Relaxed structures from a DFT study of As on Ge's site at the 30° Shockley partial in Ge (Fd-3m)

They can include metastable forms and reference structures, such as a clean host or a free molecule. Learned potentials proposed many of the starting structures, and made any amorphous part.

The defect in the perfect supercell (AsGe575), relaxed in r2SCAN:
576
Lattice="20.8635 -19.6703 0 20.8635 19.6703 0 0 0 16.0607" pbc="T T T"
Ge 20.864 -17.21 0
Ge 23.182 -16.391 0.001
Ge 16.228 -13.932 -0.001
Ge 23.181 -13.933 0
Ge 18.545 -13.113 0
Ge 25.5 -13.114 0.001
Ge 11.591 -10.654 0
Ge 18.545 -10.655 -0.001
Ge 25.498 -10.656 -0.001
Ge 13.909 -9.835 0
Ge 20.863 -9.835 0
Ge 27.817 -9.838 0.002
Ge 13.909 -7.377 0
Ge 20.864 -7.377 -0.001
Ge 9.273 -6.557 0.001
Ge 16.227 -6.557 0
Ge 23.181 -6.556 0
Ge 30.136 -6.545 0.018
Ge 9.273 -4.099 0
Ge 16.227 -4.099 0
Ge 23.18 -4.098 -0.001
Ge 30.125 -4.089 0
Ge 37.099 -4.089 0.009
Ge 4.638 -3.278 0.001
Ge 11.591 -3.279 0.001
Ge 18.544 -3.279 0
Ge 25.497 -3.276 0
Ge 32.443 -3.281 0.018
Ge 4.638 -0.82 0
Ge 11.591 -0.822 0
Ge 18.545 -0.821 0
Ge 25.498 -0.818 -0.001
Ge 39.412 -0.816 0.002
Ge 0.003 0.002 0.001
Ge 6.955 -0.001 0.001
Ge 13.909 -0.003 0
Ge 20.863 0 0
Ge 27.815 0.003 0
Ge 34.774 0.004 0.002
Ge 6.954 2.457 0
Ge 13.91 2.455 0
Ge 20.864 2.457 -0.001
Ge 27.817 2.461 -0.001
Ge 34.773 2.463 -0.001
Ge 9.272 3.275 0.001
Ge 16.227 3.275 0.001
Ge 23.181 3.279 0
Ge 30.135 3.28 -0.001
Ge 37.092 3.28 0
Ge 9.271 5.733 0.001
Ge 16.23 5.733 0.002
Ge 23.183 5.736 0
Ge 30.137 5.738 -0.001
Ge 11.59 6.546 0.001
Ge 18.547 6.553 0.001
Ge 25.5 6.558 0
Ge 32.454 6.558 0
Ge 11.586 9.004 0.009
Ge 18.551 9.011 0.002
Ge 25.501 9.015 0
Ge 20.867 9.834 0.001
Ge 27.818 9.836 0
Ge 13.934 12.276 0.039
Ge 20.867 12.292 0.002
Ge 27.819 12.294 0
Ge 23.184 13.115 0.001
Ge 23.184 15.573 0.001
Ge 18.555 16.397 0.001
Ge 19.706 -16.39 2.008
Ge 19.705 -13.932 2.007
Ge 26.657 -13.935 2.008
Ge 15.068 -13.112 2.007
Ge 22.023 -13.113 2.008
Ge 15.068 -10.654 2.007
Ge 22.023 -10.655 2.007
Ge 28.973 -10.66 2.01
Ge 10.432 -9.834 2.008
Ge 17.386 -9.835 2.007
Ge 24.34 -9.835 2.008
Ge 10.432 -7.376 2.008
Ge 17.387 -7.377 2.007
Ge 24.343 -7.377 2.005
Ge 31.291 -7.385 2.017
Ge 12.75 -6.557 2.008
Ge 19.704 -6.556 2.007
Ge 26.662 -6.555 2.007
Ge 33.598 -6.545 2.02
Ge 5.796 -4.099 2.008
Ge 12.75 -4.099 2.008
Ge 19.704 -4.098 2.007
Ge 26.656 -4.098 2.006
Ge 33.62 -4.09 2.017
Ge 8.114 -3.279 2.008
Ge 15.068 -3.28 2.008
Ge 22.021 -3.278 2.007
Ge 28.971 -3.274 2.014
Ge 35.936 -3.271 2.015
Ge 1.161 -0.819 2.008
Ge 8.114 -0.821 2.008
Ge 15.068 -0.822 2.007
Ge 22.022 -0.82 2.007
Ge 28.976 -0.816 2.006
Ge 35.935 -0.813 2.01
Ge 3.479 0.001 2.009
Ge 10.432 -0.002 2.008
Ge 17.386 -0.001 2.008
Ge 24.339 0.001 2.007
Ge 31.295 -0.002 2.007
Ge 38.253 0.004 2.01
Ge 3.477 2.458 2.008
Ge 10.432 2.456 2.008
Ge 17.387 2.457 2.008
Ge 24.341 2.459 2.007
Ge 31.297 2.458 2.004
Ge 38.251 2.462 2.008
Ge 5.795 3.277 2.009
Ge 12.75 3.274 2.008
Ge 19.704 3.277 2.008
Ge 26.658 3.28 2.007
Ge 33.613 3.28 2.008
Ge 12.75 5.732 2.01
Ge 19.707 5.735 2.008
Ge 26.659 5.738 2.007
Ge 33.614 5.739 2.007
Ge 8.112 6.553 2.01
Ge 15.066 6.554 2.006
Ge 22.023 6.556 2.008
Ge 28.977 6.558 2.007
Ge 15.072 9.016 2.011
Ge 22.025 9.014 2.008
Ge 28.978 9.016 2.007
Ge 10.427 9.829 2.015
Ge 17.389 9.832 2.008
Ge 24.342 9.835 2.008
Ge 17.386 12.289 2.012
Ge 24.342 12.293 2.008
Ge 19.705 13.116 2.006
Ge 26.659 13.114 2.009
Ge 19.708 15.574 2.009
Ge 22.026 16.394 2.009
Ge 20.864 -17.211 4.015
Ge 23.182 -16.392 4.016
Ge 16.228 -13.931 4.015
Ge 23.181 -13.934 4.015
Ge 18.546 -13.112 4.015
Ge 25.499 -13.115 4.016
Ge 11.591 -10.654 4.015
Ge 18.546 -10.654 4.015
Ge 25.498 -10.657 4.015
Ge 13.909 -9.835 4.015
Ge 20.863 -9.835 4.015
Ge 27.815 -9.837 4.017
Ge 13.91 -7.377 4.015
Ge 20.865 -7.377 4.014
Ge 27.816 -7.379 4.015
Ge 9.272 -6.557 4.016
Ge 16.227 -6.557 4.015
Ge 23.183 -6.556 4.014
Ge 30.13 -6.553 4.021
Ge 9.273 -4.099 4.015
Ge 16.227 -4.099 4.015
Ge 23.181 -4.098 4.014
Ge 30.135 -4.096 4.016
Ge 37.096 -4.096 4.019
Ge 4.637 -3.278 4.016
Ge 11.591 -3.279 4.016
Ge 18.545 -3.278 4.016
Ge 25.497 -3.277 4.015
Ge 32.45 -3.272 4.02
Ge 4.637 -0.82 4.015
Ge 11.591 -0.821 4.015
Ge 18.545 -0.82 4.015
Ge 25.499 -0.819 4.013
Ge 32.456 -0.815 4.016
Ge 39.412 -0.817 4.016
Ge 0.002 0.002 4.016
Ge 6.955 -0.001 4.016
Ge 13.909 -0.002 4.016
Ge 20.863 0 4.015
Ge 27.816 0.003 4.015
Ge 34.773 0.005 4.017
Ge 6.954 2.457 4.015
Ge 13.909 2.456 4.016
Ge 20.864 2.458 4.015
Ge 27.818 2.461 4.014
Ge 34.773 2.463 4.015
Ge 9.272 3.275 4.016
Ge 16.226 3.278 4.015
Ge 23.181 3.279 4.015
Ge 30.136 3.279 4.014
Ge 37.091 3.281 4.016
Ge 9.272 5.733 4.016
Ge 16.228 5.737 4.015
Ge 23.183 5.737 4.015
Ge 30.137 5.737 4.013
Ge 11.589 6.552 4.017
Ge 18.546 6.555 4.015
Ge 25.5 6.558 4.015
Ge 32.454 6.558 4.015
Ge 11.591 9.01 4.019
Ge 18.548 9.013 4.017
Ge 25.501 9.015 4.015
Ge 13.907 9.832 4.018
Ge 20.864 9.835 4.015
Ge 27.818 9.835 4.016
Ge 13.916 12.289 4.016
Ge 20.863 12.292 4.015
Ge 27.818 12.293 4.016
Ge 16.229 13.117 4.018
Ge 23.181 13.115 4.015
Ge 23.183 15.572 4.016
Ge 18.549 16.395 4.017
Ge 19.705 -16.39 6.023
Ge 19.704 -13.932 6.022
Ge 26.658 -13.935 6.022
Ge 15.068 -13.111 6.023
Ge 22.022 -13.113 6.023
Ge 15.069 -10.654 6.022
Ge 22.022 -10.655 6.022
Ge 28.975 -10.658 6.022
Ge 10.432 -9.834 6.023
Ge 17.387 -9.834 6.023
Ge 24.339 -9.835 6.023
Ge 10.432 -7.376 6.022
Ge 17.388 -7.377 6.022
Ge 24.339 -7.378 6.022
Ge 31.295 -7.38 6.022
Ge 12.75 -6.557 6.023
Ge 19.705 -6.556 6.022
Ge 26.656 -6.556 6.022
Ge 33.609 -6.553 6.023
Ge 5.796 -4.099 6.023
Ge 12.75 -4.099 6.023
Ge 19.704 -4.099 6.022
Ge 26.657 -4.098 6.021
Ge 33.616 -4.096 6.022
Ge 8.114 -3.279 6.023
Ge 15.068 -3.279 6.023
Ge 22.021 -3.278 6.022
Ge 28.973 -3.274 6.022
Ge 35.932 -3.273 6.023
Ge 1.161 -0.819 6.023
Ge 8.114 -0.821 6.023
Ge 15.068 -0.821 6.022
Ge 22.023 -0.82 6.021
Ge 28.976 -0.817 6.021
Ge 35.934 -0.816 6.022
Ge 3.478 0 6.023
Ge 10.432 -0.002 6.023
Ge 17.385 0 6.023
Ge 24.34 0.001 6.022
Ge 31.293 0.005 6.022
Ge 38.252 0.004 6.023
Ge 3.477 2.458 6.023
Ge 10.432 2.456 6.023
Ge 17.386 2.46 6.023
Ge 24.341 2.459 6.021
Ge 31.296 2.462 6.022
Ge 38.251 2.461 6.022
Ge 5.795 3.277 6.023
Ge 12.749 3.275 6.024
Ge 19.704 3.278 6.023
Ge 26.658 3.28 6.022
Ge 33.613 3.282 6.023
Ge 12.751 5.733 6.023
Ge 19.706 5.736 6.023
Ge 26.66 5.738 6.022
Ge 33.614 5.74 6.022
Ge 8.112 6.554 6.023
Ge 15.067 6.554 6.024
Ge 22.023 6.557 6.023
Ge 28.977 6.556 6.022
Ge 15.071 9.012 6.023
Ge 22.023 9.015 6.023
Ge 28.978 9.015 6.022
Ge 10.428 9.833 6.023
Ge 17.387 9.834 6.024
Ge 24.341 9.836 6.023
Ge 17.389 12.291 6.024
Ge 24.339 12.293 6.023
Ge 19.705 13.115 6.024
Ge 26.657 13.114 6.024
Ge 19.707 15.573 6.023
Ge 22.024 16.393 6.024
Ge 20.864 -17.211 8.03
Ge 23.182 -16.392 8.031
Ge 16.228 -13.931 8.03
Ge 23.181 -13.934 8.03
Ge 18.546 -13.112 8.03
Ge 25.498 -13.115 8.03
Ge 11.592 -10.654 8.03
Ge 18.545 -10.655 8.03
Ge 25.498 -10.657 8.03
Ge 13.909 -9.834 8.03
Ge 20.863 -9.835 8.03
Ge 27.815 -9.836 8.029
Ge 13.91 -7.376 8.03
Ge 20.864 -7.377 8.03
Ge 27.815 -7.378 8.028
Ge 9.273 -6.556 8.03
Ge 16.228 -6.557 8.03
Ge 23.182 -6.556 8.031
Ge 30.13 -6.553 8.024
Ge 9.273 -4.098 8.03
Ge 16.227 -4.099 8.03
Ge 23.18 -4.099 8.029
Ge 30.134 -4.095 8.028
Ge 37.095 -4.096 8.027
Ge 4.637 -3.278 8.031
Ge 11.591 -3.279 8.031
Ge 18.544 -3.279 8.03
Ge 25.497 -3.277 8.029
Ge 32.45 -3.272 8.024
Ge 4.637 -0.82 8.03
Ge 11.591 -0.821 8.03
Ge 18.546 -0.821 8.029
Ge 25.499 -0.819 8.029
Ge 32.455 -0.815 8.027
Ge 39.411 -0.817 8.03
Ge 0.002 0.002 8.031
Ge 6.955 -0.001 8.031
Ge 13.909 -0.002 8.031
Ge 20.863 0 8.03
Ge 27.815 0.003 8.029
Ge 34.772 0.004 8.029
Ge 6.954 2.457 8.03
Ge 13.91 2.456 8.03
Ge 20.864 2.457 8.029
Ge 27.818 2.461 8.029
Ge 34.773 2.463 8.029
Ge 9.272 3.276 8.031
Ge 16.226 3.279 8.032
Ge 23.181 3.279 8.03
Ge 30.136 3.279 8.031
Ge 37.091 3.281 8.03
Ge 9.271 5.734 8.03
Ge 16.228 5.738 8.031
Ge 23.183 5.737 8.029
Ge 30.137 5.738 8.03
Ge 11.589 6.552 8.03
Ge 18.546 6.555 8.031
Ge 25.5 6.558 8.03
Ge 32.455 6.559 8.03
Ge 11.591 9.01 8.027
Ge 18.547 9.013 8.03
Ge 25.501 9.016 8.03
Ge 13.906 9.833 8.03
Ge 20.864 9.835 8.031
Ge 27.818 9.835 8.03
Ge 13.914 12.29 8.029
Ge 20.861 12.293 8.032
Ge 27.818 12.293 8.03
Ge 16.228 13.117 8.03
Ge 23.18 13.114 8.032
Ge 23.183 15.572 8.03
Ge 18.548 16.395 8.03
Ge 19.705 -16.39 10.038
Ge 19.705 -13.932 10.037
Ge 26.657 -13.935 10.037
Ge 15.068 -13.112 10.038
Ge 22.022 -13.113 10.038
Ge 15.069 -10.654 10.037
Ge 22.022 -10.655 10.037
Ge 28.973 -10.659 10.035
Ge 10.432 -9.834 10.038
Ge 17.386 -9.835 10.038
Ge 24.34 -9.835 10.038
Ge 10.432 -7.376 10.037
Ge 17.387 -7.377 10.037
Ge 24.342 -7.378 10.038
Ge 31.289 -7.384 10.027
Ge 12.75 -6.557 10.038
Ge 19.704 -6.557 10.038
Ge 26.66 -6.555 10.037
Ge 33.595 -6.543 10.027
Ge 5.797 -4.098 10.038
Ge 12.75 -4.099 10.038
Ge 19.704 -4.099 10.037
Ge 26.655 -4.097 10.037
Ge 33.618 -4.088 10.027
Ge 8.114 -3.279 10.038
Ge 15.068 -3.28 10.038
Ge 22.021 -3.278 10.037
Ge 28.97 -3.273 10.032
Ge 35.935 -3.271 10.033
Ge 1.16 -0.819 10.038
Ge 8.114 -0.821 10.038
Ge 15.069 -0.822 10.037
Ge 22.022 -0.82 10.037
Ge 28.975 -0.815 10.036
Ge 35.934 -0.813 10.035
Ge 3.478 0 10.039
Ge 10.432 -0.001 10.039
Ge 17.386 -0.001 10.038
Ge 24.339 0.001 10.037
Ge 31.294 0 10.037
Ge 38.252 0.004 10.037
Ge 3.477 2.458 10.038
Ge 10.431 2.457 10.038
Ge 17.387 2.457 10.037
Ge 24.341 2.459 10.037
Ge 31.297 2.46 10.038
Ge 38.251 2.462 10.037
Ge 5.795 3.277 10.038
Ge 12.749 3.274 10.038
Ge 19.705 3.277 10.038
Ge 26.658 3.28 10.037
Ge 33.613 3.281 10.037
Ge 12.75 5.732 10.036
Ge 19.707 5.735 10.037
Ge 26.66 5.738 10.037
Ge 33.614 5.739 10.037
Ge 8.111 6.553 10.037
Ge 15.066 6.556 10.042
Ge 22.023 6.556 10.038
Ge 28.977 6.558 10.038
Ge 15.07 9.018 10.036
Ge 22.025 9.014 10.037
Ge 28.978 9.016 10.037
Ge 10.427 9.829 10.033
Ge 17.389 9.832 10.04
Ge 24.342 9.835 10.038
Ge 17.384 12.29 10.036
Ge 24.342 12.293 10.037
Ge 19.704 13.116 10.042
Ge 26.659 13.114 10.038
Ge 19.708 15.574 10.036
Ge 22.026 16.394 10.039
Ge 20.864 -17.21 12.045
Ge 23.182 -16.391 12.046
Ge 16.228 -13.932 12.045
Ge 23.181 -13.933 12.045
Ge 18.545 -13.113 12.046
Ge 25.499 -13.114 12.046
Ge 11.591 -10.654 12.045
Ge 18.545 -10.655 12.045
Ge 25.498 -10.657 12.045
Ge 13.909 -9.834 12.046
Ge 20.863 -9.835 12.046
Ge 27.816 -9.837 12.043
Ge 13.909 -7.376 12.045
Ge 20.863 -7.377 12.045
Ge 27.816 -7.381 12.048
Ge 9.273 -6.556 12.046
Ge 16.227 -6.557 12.046
Ge 23.181 -6.556 12.045
Ge 30.134 -6.544 12.025
Ge 9.273 -4.098 12.045
Ge 16.227 -4.099 12.045
Ge 23.179 -4.098 12.044
Ge 30.125 -4.089 12.043
Ge 37.1 -4.089 12.036
Ge 4.638 -3.278 12.046
Ge 11.591 -3.279 12.046
Ge 18.545 -3.279 12.045
Ge 25.496 -3.276 12.044
Ge 32.442 -3.279 12.026
Ge 4.637 -0.82 12.046
Ge 11.591 -0.821 12.045
Ge 18.546 -0.821 12.045
Ge 25.498 -0.818 12.044
Ge 32.457 -0.815 12.048
Ge 39.411 -0.816 12.044
Ge 0.003 0.002 12.046
Ge 6.955 -0.001 12.046
Ge 13.909 -0.003 12.046
Ge 20.863 -0.001 12.045
Ge 27.814 0.004 12.044
Ge 34.774 0.004 12.043
Ge 6.954 2.457 12.045
Ge 13.91 2.455 12.045
Ge 20.864 2.457 12.045
Ge 27.817 2.462 12.044
Ge 34.773 2.463 12.045
Ge 9.272 3.275 12.046
Ge 16.227 3.275 12.046
Ge 23.181 3.279 12.045
Ge 30.135 3.28 12.045
Ge 37.091 3.28 12.045
Ge 9.27 5.733 12.045
Ge 16.23 5.733 12.045
Ge 23.183 5.736 12.045
Ge 30.137 5.739 12.045
Ge 11.59 6.546 12.045
Ge 18.547 6.553 12.046
Ge 25.5 6.558 12.045
Ge 32.454 6.559 12.045
Ge 11.586 9.004 12.037
Ge 18.551 9.011 12.044
Ge 25.501 9.015 12.045
Ge 20.867 9.834 12.046
Ge 27.818 9.836 12.045
Ge 13.932 12.277 12.006
Ge 20.867 12.292 12.045
Ge 27.819 12.294 12.045
Ge 23.184 13.115 12.046
Ge 23.184 15.572 12.045
Ge 18.555 16.397 12.046
Ge 13.903 9.815 12.057
Ge 16.244 13.126 12.057
Ge 19.704 -16.392 14.054
Ge 19.704 -13.934 14.053
Ge 26.659 -13.933 14.053
Ge 15.068 -13.112 14.053
Ge 22.022 -13.114 14.054
Ge 15.068 -10.654 14.053
Ge 22.022 -10.656 14.053
Ge 28.973 -10.653 14.052
Ge 10.432 -9.834 14.053
Ge 17.386 -9.835 14.053
Ge 24.34 -9.835 14.053
Ge 10.432 -7.376 14.053
Ge 17.387 -7.377 14.053
Ge 24.339 -7.378 14.052
Ge 31.252 -7.394 14.05
Ge 12.75 -6.557 14.053
Ge 19.704 -6.557 14.053
Ge 26.657 -6.554 14.052
As 33.614 -6.557 14.054
Ge 5.797 -4.098 14.053
Ge 12.75 -4.099 14.053
Ge 19.704 -4.099 14.053
Ge 26.654 -4.096 14.052
Ge 33.616 -4.051 14.05
Ge 8.114 -3.279 14.054
Ge 15.068 -3.28 14.053
Ge 22.021 -3.278 14.053
Ge 28.968 -3.271 14.053
Ge 35.955 -3.279 14.054
Ge 1.161 -0.818 14.053
Ge 8.114 -0.821 14.053
Ge 15.069 -0.822 14.053
Ge 22.022 -0.82 14.052
Ge 28.974 -0.814 14.051
Ge 35.928 -0.814 14.052
Ge 3.479 0.001 14.054
Ge 10.432 -0.002 14.054
Ge 17.386 -0.002 14.053
Ge 24.339 0.001 14.052
Ge 31.292 0.003 14.052
Ge 38.252 -0.001 14.054
Ge 3.478 2.459 14.053
Ge 10.431 2.456 14.053
Ge 17.387 2.456 14.053
Ge 24.341 2.459 14.052
Ge 31.296 2.462 14.052
Ge 38.249 2.459 14.053
Ge 5.796 3.279 14.054
Ge 12.75 3.273 14.054
Ge 19.705 3.276 14.053
Ge 26.658 3.28 14.053
Ge 33.613 3.281 14.053
Ge 12.75 5.731 14.053
Ge 19.707 5.734 14.053
Ge 26.659 5.738 14.052
Ge 33.614 5.739 14.052
Ge 15.069 6.546 14.054
Ge 8.115 6.556 14.054
Ge 22.024 6.556 14.053
Ge 28.977 6.558 14.053
Ge 15.08 9.004 14.055
Ge 22.026 9.014 14.053
Ge 28.978 9.016 14.053
Ge 10.442 9.813 14.054
Ge 17.394 9.829 14.054
Ge 24.342 9.836 14.053
Ge 17.4 12.286 14.054
Ge 24.342 12.293 14.053
Ge 19.714 13.117 14.054
Ge 26.66 13.114 14.054
Ge 19.71 15.574 14.053
Ge 22.027 16.394 14.054
Ge 27.818 -7.381 16.054
Ge 32.458 -0.817 16.054
Ge 13.904 9.814 16.054
Ge 16.246 13.126 16.054
